Relaxed crystal structures

Li2AuGa (F-43m), relaxed in PBE:
{"group": "F-43m", "cell": {"a": 6.237}, "sites": [["Li", "4a", 0, 0, 0], ["Li", "4c", 0.25, 0.25, 0.25], ["Au", "4b", 0.5, 0.5, 0.5], ["Ga", "4d", 0.75, 0.75, 0.75]]}

V2MnGa (F-43m), relaxed in PBE:
{"group": "F-43m", "cell": {"a": 5.929}, "sites": [["V", "4a", 0, 0, 0], ["V", "4c", 0.25, 0.25, 0.25], ["Mn", "4b", 0.5, 0.5, 0.5], ["Ga", "4d", 0.75, 0.75, 0.75]]}

Ti2NbGa (F-43m), relaxed in PBE:
{"group": "F-43m", "cell": {"a": 6.456}, "sites": [["Ti", "4a", 0, 0, 0], ["Ti", "4c", 0.25, 0.25, 0.25], ["Nb", "4b", 0.5, 0.5, 0.5], ["Ga", "4d", 0.75, 0.75, 0.75]]}

Ti2NbMo (F-43m), relaxed in PBE:
{"group": "F-43m", "cell": {"a": 6.457}, "sites": [["Ti", "4a", 0, 0, 0], ["Ti", "4c", 0.25, 0.25, 0.25], ["Nb", "4b", 0.5, 0.5, 0.5], ["Mo", "4d", 0.75, 0.75, 0.75]]}

TiNbVMo (F-43m), relaxed in PBE:
{"group": "F-43m", "cell": {"a": 6.369}, "sites": [["Ti", "4a", 0, 0, 0], ["V", "4c", 0.25, 0.25, 0.25], ["Nb", "4b", 0.5, 0.5, 0.5], ["Mo", "4d", 0.75, 0.75, 0.75]]}

TiVMo2 (F-43m), relaxed in PBE:
{"group": "F-43m", "cell": {"a": 6.249}, "sites": [["Ti", "4a", 0, 0, 0], ["V", "4c", 0.25, 0.25, 0.25], ["Mo", "4b", 0.5, 0.5, 0.5], ["Mo", "4d", 0.75, 0.75, 0.75]]}

TiV2Mn (F-43m), relaxed in PBE:
{"group": "F-43m", "cell": {"a": 5.978}, "sites": [["V", "4a", 0, 0, 0], ["V", "4c", 0.25, 0.25, 0.25], ["Mn", "4b", 0.5, 0.5, 0.5], ["Ti", "4d", 0.75, 0.75, 0.75]]}

TiVMoMn (F-43m), relaxed in PBE:
{"group": "F-43m", "cell": {"a": 6.048}, "sites": [["Mo", "4a", 0, 0, 0], ["V", "4c", 0.25, 0.25, 0.25], ["Mn", "4b", 0.5, 0.5, 0.5], ["Ti", "4d", 0.75, 0.75, 0.75]]}

ScZrRuAl (F-43m), relaxed in PBE:
{"group": "F-43m", "cell": {"a": 6.627}, "sites": [["Sc", "4a", 0, 0, 0], ["Al", "4c", 0.25, 0.25, 0.25], ["Zr", "4b", 0.5, 0.5, 0.5], ["Ru", "4d", 0.75, 0.75, 0.75]]}

ScRuRhAl (F-43m), relaxed in PBE:
{"group": "F-43m", "cell": {"a": 6.222}, "sites": [["Sc", "4a", 0, 0, 0], ["Rh", "4c", 0.25, 0.25, 0.25], ["Al", "4b", 0.5, 0.5, 0.5], ["Ru", "4d", 0.75, 0.75, 0.75]]}

ScMgRuRh (F-43m), relaxed in PBE:
{"group": "F-43m", "cell": {"a": 6.339}, "sites": [["Sc", "4a", 0, 0, 0], ["Rh", "4c", 0.25, 0.25, 0.25], ["Mg", "4b", 0.5, 0.5, 0.5], ["Ru", "4d", 0.75, 0.75, 0.75]]}

ScZrCoCu (F-43m), relaxed in PBE:
{"group": "F-43m", "cell": {"a": 6.411}, "sites": [["Sc", "4a", 0, 0, 0], ["Co", "4c", 0.25, 0.25, 0.25], ["Zr", "4b", 0.5, 0.5, 0.5], ["Cu", "4d", 0.75, 0.75, 0.75]]}
